Relaxed point defects in Zn4Ta2O9 (P-3c1)

Each is one defect in a periodic cell, named by the atoms that it adds and removes. Nearby atoms may have rearranged, and its site needn't be the most stable one. Unless it was free, the lattice is the bulk crystal's, which may come from another functional.

W in place of one Ta atom (O72Ta15WZn32, charge -1, atomic moments summing to 1.9 μB), loosely relaxed in r2SCAN:
120
Lattice="10.3434 0 0 5.1717 8.9576 0 0 0 14.153" pbc="T T T"
Zn 5.176 2.987 0.217
Zn 10.371 2.936 0.276
Zn 7.72 7.464 0.261
Zn 12.949 7.496 0.283
O 3.476 0.082 1.174
O 8.554 0.128 1.216
O 6.087 1.439 1.187
O 1.027 1.462 1.227
O 3.375 2.965 1.184
O 8.536 2.971 1.178
O 6.049 4.567 1.184
O 11.214 4.582 1.19
O 3.517 5.901 1.181
O 8.698 5.917 1.192
O 5.918 7.372 1.189
O 11.101 7.414 1.19
Ta 7.757 4.479 1.996
Ta 12.927 4.479 1.997
Ta 10.344 8.953 1.996
W 5.196 8.951 2.066
Zn 7.761 1.47 2.743
Zn 2.576 1.503 2.76
Zn 5.182 5.996 2.759
Zn 10.342 5.971 2.801
O 6.634 0.007 3.546
O 4.422 1.285 3.537
O 9.584 1.321 3.53
O 1.856 3.209 3.546
O 7.025 3.185 3.533
O 4.072 4.494 3.538
O 9.239 4.481 3.543
O 7.017 5.751 3.545
O 12.18 5.76 3.545
O 14.73 7.643 3.546
O 9.605 7.672 3.545
O 1.539 0.006 3.556
Zn 5.173 2.989 4.248
Zn 10.35 2.989 4.269
Zn 7.759 7.456 4.273
Zn 12.909 7.468 4.269
Ta 5.172 8.952 5.014
Ta 5.167 0.009 5.078
Ta 2.592 4.481 5.079
Ta 7.753 4.472 5.076
O 5.939 1.539 5.89
O 11.1 1.534 5.869
O 3.531 3.045 5.887
O 8.696 3.049 5.896
O 6.042 4.376 5.887
O 11.22 4.381 5.885
O 8.524 6.006 5.887
O 13.695 6.009 5.899
O 6.116 7.53 5.875
O 11.281 7.529 5.885
O 8.635 8.859 5.897
O 13.809 8.855 5.875
Zn 2.574 1.492 6.828
Zn 7.763 1.485 6.832
Zn 5.175 5.979 6.832
Zn 10.344 5.972 6.84
Zn 5.172 2.985 7.303
Zn 10.342 2.978 7.294
Zn 7.753 7.468 7.295
Zn 12.937 7.467 7.295
O 1.713 0.104 8.266
O 6.886 0.099 8.263
O 4.229 1.432 8.27
O 9.398 1.431 8.271
O 1.817 2.944 8.262
O 6.99 2.945 8.269
O 4.3 4.578 8.27
O 9.474 4.576 8.266
O 6.816 5.911 8.265
O 11.987 5.914 8.266
O 4.408 7.42 8.27
O 9.574 7.421 8.264
Ta 0.001 -0.001 9.076
Ta 2.585 4.479 9.071
Ta 7.76 4.479 9.072
Ta 10.344 8.955 9.071
Zn 2.586 1.492 9.876
Zn 7.759 1.492 9.878
Zn 5.172 5.972 9.878
Zn 10.344 5.971 9.883
O 8.868 0.001 10.617
O 0.741 1.278 10.617
O 5.91 1.281 10.609
O 3.329 3.197 10.608
O 8.504 3.195 10.609
O 6.282 4.477 10.611
O 11.451 4.476 10.612
O 8.498 5.759 10.612
O 13.666 5.763 10.609
O 5.913 7.675 10.617
O 11.086 7.674 10.609
O 8.865 8.954 10.608
Zn 5.173 2.985 11.351
Zn 10.347 2.984 11.371
Zn 7.759 7.462 11.367
Zn 12.929 7.467 11.373
Ta 2.591 4.485 12.158
Ta 7.767 4.466 12.16
Ta 5.174 8.956 12.178
Ta 10.338 8.955 12.158
O 4.311 4.384 12.95
O 14.552 7.525 12.95
O 4.394 1.535 12.953
O 9.59 1.547 12.953
O 6.825 3.026 12.956
O 12 3.048 12.954
O 9.479 4.373 12.958
O 6.995 6 12.952
O 12.161 6.013 12.959
O 9.399 7.517 12.952
O 6.896 8.842 12.958
O 12.047 8.855 12.954
Zn 2.579 1.484 13.94
Zn 7.784 1.472 13.948
Zn 5.17 5.989 13.927
Zn 10.344 5.968 13.928

W in place of one Ta atom (O72Ta15WZn32, charge -3, atomic moments summing to 3.5 μB), loosely relaxed in r2SCAN:
120
Lattice="10.3434 0 0 5.1717 8.9576 0 0 0 14.153" pbc="T T T"
Zn 5.173 2.986 0.183
Zn 10.378 2.934 0.293
Zn 7.697 7.46 0.3
Zn 12.959 7.518 0.299
O 3.473 0.072 1.19
O 8.514 0.167 1.189
O 6.06 1.447 1.175
O 1.059 1.5 1.187
O 3.395 2.986 1.175
O 8.544 2.97 1.183
O 6.061 4.526 1.178
O 11.217 4.596 1.195
O 3.5 5.914 1.191
O 8.717 5.904 1.201
O 5.94 7.293 1.187
O 11.098 7.415 1.194
Ta 5.173 0.003 1.998
Ta 2.589 4.476 1.999
Ta 7.755 4.473 2
W 0 0.002 2.127
Zn 7.796 1.443 2.716
Zn 2.53 1.485 2.714
Zn 5.195 6.029 2.715
Zn 10.342 5.971 2.791
O 6.626 0.015 3.546
O 4.398 1.284 3.536
O 1.874 3.21 3.546
O 7.037 3.166 3.537
O 4.084 4.509 3.538
O 7.016 5.734 3.547
O 9.576 1.367 3.592
O 9.244 4.486 3.557
O 12.177 5.761 3.555
O 14.716 7.612 3.59
O 9.609 7.668 3.556
O 6.737 8.943 3.589
Zn 5.173 2.986 4.209
Zn 10.373 3.011 4.289
Zn 7.764 7.433 4.282
Zn 12.895 7.474 4.283
Ta 10.343 0.001 4.999
Ta 5.16 0.015 5.083
Ta 2.605 4.483 5.083
Ta 7.753 4.463 5.084
O 5.942 1.544 5.885
O 11.103 1.542 5.891
O 3.537 3.039 5.884
O 8.694 3.051 5.915
O 6.035 4.374 5.882
O 11.224 4.385 5.881
O 8.53 6.005 5.882
O 13.7 6.005 5.911
O 6.125 7.528 5.887
O 11.279 7.528 5.879
O 13.799 8.849 5.889
O 8.637 8.862 5.91
Zn 2.568 1.494 6.835
Zn 7.766 1.478 6.837
Zn 5.182 5.987 6.835
Zn 10.345 5.972 6.849
Zn 5.173 2.986 7.302
Zn 10.345 2.973 7.304
Zn 7.746 7.47 7.299
Zn 12.941 7.474 7.299
O 1.722 0.106 8.277
O 6.889 0.099 8.272
O 4.224 1.44 8.274
O 9.394 1.434 8.278
O 1.817 2.942 8.269
O 6.986 2.935 8.274
O 4.31 4.58 8.275
O 9.487 4.576 8.271
O 6.815 5.913 8.268
O 11.986 5.925 8.264
O 4.406 7.414 8.273
O 9.565 7.414 8.263
Ta 7.764 4.476 9.073
Ta 12.929 4.485 9.071
Ta 5.173 8.955 9.077
Ta 10.338 8.953 9.072
Zn 2.586 1.493 9.876
Zn 7.757 1.491 9.876
Zn 5.173 5.97 9.877
Zn 10.344 5.97 9.887
O 8.859 0 10.608
O 0.746 1.284 10.609
O 5.909 1.287 10.603
O 3.337 3.192 10.603
O 8.519 3.183 10.603
O 6.273 4.47 10.602
O 11.445 4.479 10.606
O 8.503 5.765 10.607
O 13.669 5.778 10.603
O 5.915 7.666 10.61
O 11.088 7.665 10.607
O 8.848 8.945 10.602
Zn 5.173 2.984 11.337
Zn 10.357 2.984 11.386
Zn 7.752 7.453 11.39
Zn 12.925 7.473 11.388
Ta 2.598 4.495 12.145
Ta 7.771 4.458 12.144
Ta 10.323 8.955 12.145
Ta 0.001 -0.001 12.158
O 4.367 1.535 12.943
O 9.597 1.556 12.934
O 6.826 3.011 12.94
O 12.001 3.058 12.931
O 4.321 4.405 12.944
O 6.995 5.989 12.932
O 14.539 7.53 12.931
O 6.894 8.822 12.934
O 12.036 8.86 12.934
O 9.482 4.376 12.955
O 12.158 6.018 12.956
O 9.394 7.514 12.953
Zn 2.549 1.471 13.932
Zn 7.791 1.467 13.932
Zn 5.176 6.014 13.931
Zn 10.344 5.971 13.92

W in place of one Ta atom (O72Ta15WZn32, charge -2, atomic moments summing to 1 μB), loosely relaxed in r2SCAN:
120
Lattice="10.3434 0 0 5.1717 8.9576 0 0 0 14.153" pbc="T T T"
Zn 5.182 2.987 0.203
Zn 10.39 2.907 0.301
Zn 7.688 7.467 0.327
Zn 12.991 7.537 0.344
O 8.546 2.993 1.143
O 3.495 0.079 1.152
O 6.079 1.434 1.182
O 3.379 2.968 1.174
O 6.062 4.554 1.175
O 11.215 4.57 1.189
O 3.508 5.894 1.163
O 8.711 5.92 1.197
O 11.115 7.405 1.183
O 8.572 0.166 1.252
O 1.029 1.432 1.285
O 5.916 7.37 1.258
Ta 2.586 4.479 1.997
Ta 7.767 4.477 1.993
Ta 10.347 8.937 1.997
W 0.025 0.018 2.253
Zn 7.709 1.465 2.706
Zn 5.197 5.982 2.733
Zn 2.601 1.521 2.754
Zn 10.346 5.962 2.809
O 4.436 1.287 3.531
O 9.479 1.398 3.536
O 1.861 3.215 3.537
O 7.018 3.184 3.522
O 4.077 4.485 3.525
O 9.247 4.466 3.543
O 7.025 5.726 3.538
O 12.181 5.757 3.547
O 14.657 7.551 3.535
O 9.617 7.662 3.545
O 11.792 8.954 3.538
O 6.875 8.94 3.558
Zn 5.173 2.989 4.245
Zn 10.367 2.987 4.301
Zn 7.788 7.399 4.315
Zn 12.881 7.477 4.326
Ta 5.2 8.944 4.84
Ta 5.174 0.012 5.075
Ta 2.597 4.474 5.073
Ta 7.752 4.457 5.07
O 11.086 1.582 5.796
O 6.174 7.508 5.812
O 13.796 8.793 5.825
O 5.955 1.536 5.886
O 3.538 3.031 5.873
O 8.68 3.047 5.91
O 6.043 4.37 5.886
O 11.233 4.397 5.895
O 8.547 5.98 5.881
O 13.709 5.973 5.917
O 11.267 7.522 5.891
O 8.663 8.87 5.92
Zn 7.808 1.419 6.761
Zn 2.522 1.489 6.767
Zn 5.208 6.025 6.774
Zn 10.351 5.97 6.86
Zn 5.182 2.98 7.296
Zn 10.354 2.952 7.264
Zn 7.737 7.473 7.266
Zn 12.977 7.479 7.268
O 1.718 0.118 8.25
O 6.888 0.091 8.261
O 4.236 1.432 8.271
O 9.399 1.417 8.253
O 6.997 2.938 8.276
O 1.828 2.952 8.257
O 4.313 4.574 8.272
O 9.493 4.562 8.266
O 6.833 5.904 8.261
O 12.006 5.929 8.271
O 4.438 7.409 8.269
O 9.566 7.415 8.267
Ta 2.599 4.485 9.065
Ta 7.774 4.47 9.066
Ta 5.183 8.956 9.064
Ta 10.346 8.95 9.064
Zn 2.599 1.494 9.845
Zn 7.761 1.488 9.847
Zn 5.185 5.97 9.854
Zn 10.352 5.971 9.886
O 8.877 0.002 10.611
O 0.753 1.28 10.611
O 5.917 1.278 10.606
O 3.335 3.196 10.608
O 8.512 3.187 10.61
O 6.291 4.477 10.612
O 11.463 4.477 10.612
O 3.337 5.765 10.612
O 8.505 5.754 10.612
O 5.93 7.675 10.616
O 11.097 7.675 10.612
O 8.868 8.953 10.608
Zn 5.18 2.983 11.343
Zn 10.357 2.989 11.38
Zn 7.774 7.455 11.396
Zn 12.938 7.467 11.398
Ta 0.018 -0.001 12.167
Ta 5.175 0 12.157
Ta 2.606 4.486 12.161
Ta 7.771 4.467 12.161
O 4.396 1.539 12.947
O 9.488 4.382 12.943
O 9.409 7.519 12.945
O 9.617 1.548 12.96
O 6.837 3.018 12.953
O 12.011 3.047 12.961
O 4.327 4.398 12.953
O 7.004 6 12.964
O 12.167 6.009 12.953
O 14.559 7.539 12.953
O 6.895 8.836 12.974
O 12.056 8.861 12.957
Zn 10.352 5.972 13.925
Zn 2.576 1.478 13.954
Zn 7.811 1.464 13.958
Zn 5.182 6.023 13.955

W in place of one Ta atom (O72Ta15WZn32, atomic moments summing to 0.9 μB), loosely relaxed in r2SCAN:
120
Lattice="10.3434 0 0 5.1717 8.9576 0 0 0 14.153" pbc="T T T"
Zn 5.177 2.985 0.237
Zn 10.344 2.984 0.225
Zn 7.774 7.471 0.214
Zn 12.947 7.477 0.241
O 3.473 0.104 1.175
O 8.63 0.132 1.22
O 6.125 1.436 1.194
O 3.352 2.94 1.191
O 8.524 2.967 1.172
O 6.04 4.596 1.194
O 11.216 4.582 1.184
O 3.535 5.907 1.186
O 8.701 5.928 1.189
O 5.946 7.436 1.25
O 11.126 7.424 1.183
O 0.933 1.462 1.253
Ta 7.763 4.487 1.988
Ta 12.926 4.481 1.99
W 5.2 8.947 1.996
Ta 10.351 8.954 1.989
Zn 2.609 1.512 2.809
Zn 7.759 1.487 2.788
Zn 5.172 5.95 2.826
Zn 10.347 5.971 2.81
O 1.523 0.011 3.515
O 4.448 1.283 3.536
O 9.607 1.281 3.508
O 7.026 3.198 3.53
O 12.192 3.209 3.542
O 4.063 4.465 3.537
O 9.24 4.477 3.532
O 7.025 5.758 3.543
O 12.193 5.759 3.535
O 9.612 7.676 3.533
O 14.762 7.656 3.516
O 11.821 8.956 3.541
Zn 5.181 2.984 4.275
Zn 10.348 2.98 4.269
Zn 7.764 7.464 4.272
Zn 12.93 7.466 4.268
Ta 5.179 8.952 5.039
Ta 5.183 0.001 5.082
Ta 2.589 4.476 5.085
Ta 7.765 4.475 5.081
O 5.947 1.536 5.888
O 11.113 1.529 5.862
O 3.534 3.042 5.885
O 8.711 3.04 5.88
O 6.049 4.375 5.881
O 11.22 4.377 5.89
O 8.533 6.009 5.886
O 13.702 6.013 5.884
O 6.122 7.523 5.861
O 11.296 7.522 5.884
O 8.636 8.853 5.879
O 13.821 8.857 5.873
Zn 2.586 1.489 6.834
Zn 7.767 1.487 6.841
Zn 5.177 5.974 6.837
Zn 10.349 5.972 6.846
Zn 5.176 2.984 7.308
Zn 10.348 2.982 7.304
Zn 7.762 7.465 7.3
Zn 12.941 7.464 7.304
O 1.718 0.098 8.267
O 6.895 0.099 8.263
O 4.233 1.43 8.267
O 9.406 1.431 8.275
O 1.824 2.94 8.263
O 6.997 2.943 8.265
O 4.305 4.577 8.264
O 9.477 4.577 8.269
O 6.819 5.911 8.261
O 11.993 5.911 8.269
O 4.414 7.42 8.276
O 9.581 7.422 8.263
Ta 0.008 0 9.082
Ta 2.594 4.475 9.069
Ta 7.762 4.477 9.07
Ta 10.352 8.956 9.068
Zn 2.59 1.492 9.875
Zn 7.764 1.492 9.882
Zn 5.174 5.972 9.878
Zn 10.348 5.97 9.88
O 3.701 0.002 10.612
O 8.874 0 10.629
O 0.749 1.276 10.626
O 5.918 1.28 10.613
O 3.331 3.195 10.612
O 8.501 3.197 10.616
O 6.285 4.482 10.616
O 11.457 4.476 10.614
O 3.33 5.758 10.615
O 8.5 5.759 10.615
O 5.917 7.673 10.63
O 11.091 7.675 10.61
Zn 5.176 2.985 11.349
Zn 10.345 2.984 11.345
Zn 7.767 7.466 11.338
Zn 12.935 7.463 11.35
Ta 5.185 0 12.154
Ta 2.589 4.475 12.156
Ta 7.763 4.483 12.16
Ta 5.182 8.956 12.182
O 9.408 7.52 12.947
O 4.415 1.533 12.961
O 9.586 1.541 12.964
O 6.821 3.047 12.962
O 11.995 3.043 12.969
O 4.305 4.367 12.959
O 9.478 4.382 12.955
O 6.992 6.013 12.978
O 12.171 6.013 12.956
O 14.583 7.522 12.986
O 6.896 8.858 12.986
O 12.066 8.851 12.962
Zn 2.601 1.497 13.922
Zn 7.768 1.492 13.919
Zn 5.168 5.955 13.916
Zn 10.354 5.973 13.92

W in place of one Ta atom (O162Ta35WZn72, charge +1), loosely relaxed in r2SCAN:
270
Lattice="-15.5151 0 0 -7.7575 -13.4365 0 -7.7575 4.4788 14.153" pbc="T T T"
Zn -18.098 -10.448 0.231
Zn -12.931 -10.447 0.231
Zn -7.794 -10.419 0.193
Zn -15.515 -5.973 0.231
Zn -10.349 -5.962 0.223
Zn -5.176 -5.981 0.223
Zn -12.885 -1.476 0.192
Zn -7.746 -1.491 0.223
Zn -2.594 -1.539 0.191
O -22.421 -12.043 1.225
O -17.152 -12.001 1.191
O -11.952 -12.013 1.188
O -19.943 -10.514 1.19
O -14.74 -10.49 1.199
O -9.588 -10.509 1.199
O -17.23 -8.861 1.2
O -12.06 -8.852 1.19
O -6.9 -8.872 1.189
O -19.752 -7.537 1.189
O -14.575 -7.519 1.199
O -9.407 -7.524 1.184
O -17.333 -6.017 1.19
O -12.167 -5.998 1.188
O -6.993 -6.017 1.189
O -9.472 -4.37 1.189
O -4.295 -4.383 1.184
O -14.65 -4.343 1.191
O -17.135 -3.047 1.198
O -11.992 -3.024 1.188
O -6.807 -3.047 1.189
O -9.571 -1.526 1.183
O -4.381 -1.538 1.188
O -14.735 -1.431 1.219
O -1.631 0.044 1.223
O -12.065 0.123 1.198
O -6.869 0.102 1.189
Ta -20.699 -8.965 1.99
Ta -15.515 -8.957 2.001
Ta -10.349 -8.953 1.992
Ta -18.101 -4.484 1.991
Ta -12.929 -4.463 1.99
Ta -7.757 -4.478 1.991
W -15.515 0 2.017
Ta -10.338 0.004 1.991
Ta -5.158 -0.006 1.99
Zn -20.639 -11.938 2.848
Zn -15.504 -11.947 2.809
Zn -10.371 -11.904 2.845
Zn -18.11 -7.471 2.81
Zn -12.931 -7.452 2.81
Zn -7.769 -7.464 2.806
Zn -10.337 -2.975 2.805
Zn -5.165 -2.996 2.806
Zn -15.534 -3.031 2.852
O -24.017 -12.174 3.512
O -13.653 -12.155 3.534
O -18.811 -12.147 3.546
O -21.437 -10.255 3.535
O -16.242 -10.242 3.546
O -11.104 -10.216 3.546
O -19.217 -8.97 3.535
O -8.872 -8.963 3.535
O -14.038 -8.945 3.546
O -21.436 -7.691 3.534
O -16.264 -7.684 3.546
O -11.08 -7.668 3.536
O -18.848 -5.76 3.536
O -8.5 -5.755 3.534
O -13.675 -5.744 3.534
O -16.631 -4.509 3.546
O -11.458 -4.463 3.534
O -6.279 -4.483 3.535
O -18.83 -3.199 3.535
O -13.677 -3.179 3.535
O -8.492 -3.196 3.534
O -16.235 -1.275 3.51
O -11.084 -1.271 3.534
O -5.893 -1.281 3.533
O -14.05 0.013 3.511
O -8.859 -0.005 3.536
O -3.673 0.001 3.534
Zn -23.278 -10.445 4.281
Zn -18.086 -10.439 4.286
Zn -12.945 -10.442 4.286
Zn -20.696 -5.981 4.267
Zn -15.513 -5.99 4.287
Zn -10.346 -5.959 4.267
Zn -18.103 -1.498 4.282
Zn -12.92 -1.49 4.282
Zn -7.744 -1.495 4.266
Ta -20.686 -8.961 5.085
Ta -15.515 -8.957 5.092
Ta -10.35 -8.945 5.088
Ta -18.108 -4.49 5.088
Ta -12.933 -4.476 5.085
Ta -7.757 -4.478 5.081
Ta -15.515 0.001 5.095
Ta -10.329 0.001 5.087
Ta -5.168 0.004 5.084
O -24.915 -10.391 5.87
O -19.741 -10.395 5.886
O -14.569 -10.389 5.895
O -22.402 -9.061 5.884
O -17.228 -9.06 5.896
O -12.058 -9.049 5.898
O -19.92 -7.43 5.885
O -14.748 -7.421 5.895
O -9.574 -7.418 5.885
O -22.329 -5.914 5.88
O -17.164 -5.917 5.897
O -11.989 -5.906 5.884
O -19.819 -4.581 5.886
O -14.646 -4.578 5.886
O -9.472 -4.577 5.88
O -17.33 -2.944 5.869
O -12.161 -2.941 5.883
O -6.985 -2.943 5.88
O -19.739 -1.432 5.883
O -14.571 -1.436 5.874
O -9.394 -1.436 5.885
O -17.231 -0.099 5.874
O -12.057 -0.099 5.87
O -6.877 -0.099 5.884
O -14.743 1.536 5.875
O -9.566 1.532 5.897
O -4.4 1.539 5.886
Zn -23.271 -7.462 6.85
Zn -18.106 -7.469 6.862
Zn -12.931 -7.457 6.862
Zn -20.689 -2.985 6.851
Zn -15.52 -2.991 6.855
Zn -10.341 -2.987 6.85
Zn -18.104 1.501 6.854
Zn -12.921 1.493 6.855
Zn -7.751 1.492 6.862
Zn -18.095 -10.452 7.313
Zn -23.273 -10.443 7.306
Zn -12.929 -10.444 7.314
Zn -20.692 -5.971 7.303
Zn -15.52 -5.974 7.313
Zn -10.341 -5.967 7.302
Zn -18.106 -1.496 7.306
Zn -12.922 -1.495 7.306
Zn -7.754 -1.496 7.302
O -26.625 -10.487 8.268
O -21.453 -10.491 8.266
O -16.281 -10.49 8.285
O -24.146 -8.853 8.263
O -18.97 -8.86 8.275
O -13.804 -8.854 8.285
O -21.628 -7.526 8.269
O -16.46 -7.527 8.286
O -11.287 -7.518 8.269
O -24.04 -6.011 8.265
O -18.875 -6.015 8.269
O -13.703 -6.013 8.275
O -21.561 -4.376 8.265
O -16.392 -4.378 8.268
O -11.219 -4.378 8.268
O -19.047 -3.046 8.263
O -13.874 -3.047 8.266
O -8.701 -3.047 8.265
O -21.455 -1.53 8.268
O -16.286 -1.531 8.256
O -11.109 -1.535 8.263
O -18.974 0.104 8.265
O -13.802 0.098 8.256
O -8.625 0.098 8.268
O -16.456 1.435 8.256
O -11.284 1.43 8.269
O -6.114 1.439 8.275
Ta -20.686 -8.958 9.073
Ta -15.515 -8.957 9.091
Ta -25.857 -8.949 9.069
Ta -23.272 -4.478 9.07
Ta -18.108 -4.481 9.069
Ta -12.93 -4.478 9.073
Ta -20.685 0.002 9.073
Ta -15.514 0.001 9.063
Ta -10.337 -0.004 9.069
Zn -23.265 -7.463 9.88
Zn -18.099 -7.466 9.893
Zn -12.932 -7.464 9.893
Zn -20.692 -2.978 9.88
Zn -15.52 -2.987 9.88
Zn -10.347 -2.993 9.88
Zn -18.1 1.5 9.88
Zn -12.924 1.49 9.88
Zn -7.756 1.496 9.892
O -27.331 -8.953 10.615
O -22.158 -8.955 10.619
O -16.992 -8.958 10.639
O -25.112 -7.674 10.611
O -19.943 -7.678 10.621
O -14.778 -7.676 10.639
O -22.533 -5.758 10.615
O -17.368 -5.756 10.616
O -12.194 -5.762 10.621
O -24.751 -4.478 10.614
O -19.585 -4.473 10.611
O -14.412 -4.479 10.616
O -22.534 -3.197 10.614
O -17.367 -3.192 10.61
O -12.192 -3.205 10.619
O -19.952 -1.275 10.619
O -14.779 -1.283 10.606
O -9.605 -1.288 10.611
O -22.165 0.006 10.62
O -16.993 0.006 10.606
O -11.823 -0.008 10.61
O -19.946 1.286 10.616
O -14.771 1.279 10.606
O -9.603 1.274 10.616
O -17.353 3.201 10.61
O -12.186 3.195 10.616
O -7.017 3.2 10.64
Zn -25.856 -5.968 11.342
Zn -20.69 -5.97 11.341
Zn -15.525 -5.966 11.336
Zn -23.271 -1.495 11.342
Zn -18.104 -1.481 11.339
Zn -12.937 -1.5 11.339
Zn -20.677 2.993 11.335
Zn -15.504 2.984 11.338
Zn -10.342 2.976 11.335
Ta -25.835 -8.956 12.149
Ta -18.113 -4.458 12.149
Ta -15.515 0 12.148
Ta -10.353 -0.021 12.149
Ta -20.678 -8.959 12.161
Ta -15.515 -8.957 12.18
Ta -23.272 -4.478 12.159
Ta -12.935 -4.485 12.161
Ta -20.689 0.01 12.161
O -24.13 -9.057 12.961
O -18.962 -9.063 12.975
O -29.317 -9.038 12.995
O -26.604 -7.421 12.955
O -21.444 -7.427 12.969
O -16.301 -7.432 12.997
O -24.212 -5.911 12.966
O -19.058 -5.892 12.955
O -13.883 -5.918 12.977
O -26.74 -4.587 12.969
O -21.562 -4.576 12.965
O -16.399 -4.572 12.953
O -13.708 -2.953 12.962
O -24.043 -2.948 12.966
O -18.878 -2.932 12.961
O -21.632 -1.42 12.969
O -16.465 -1.426 12.957
O -11.293 -1.446 12.961
O -24.155 -0.121 12.955
O -18.976 -0.088 12.961
O -13.804 -0.111 12.956
O -21.457 1.547 12.976
O -16.274 1.537 12.957
O -11.114 1.52 12.953
O -13.861 3.042 12.961
O -8.685 3.037 12.996
O -19.032 3.052 12.953
Zn -28.403 -7.452 13.896
Zn -23.264 -7.46 13.927
Zn -18.131 -7.435 13.894
Zn -25.859 -2.995 13.928
Zn -20.695 -2.979 13.927
Zn -15.523 -2.975 13.921
Zn -23.283 1.453 13.897
Zn -18.087 1.496 13.92
Zn -12.934 1.48 13.92
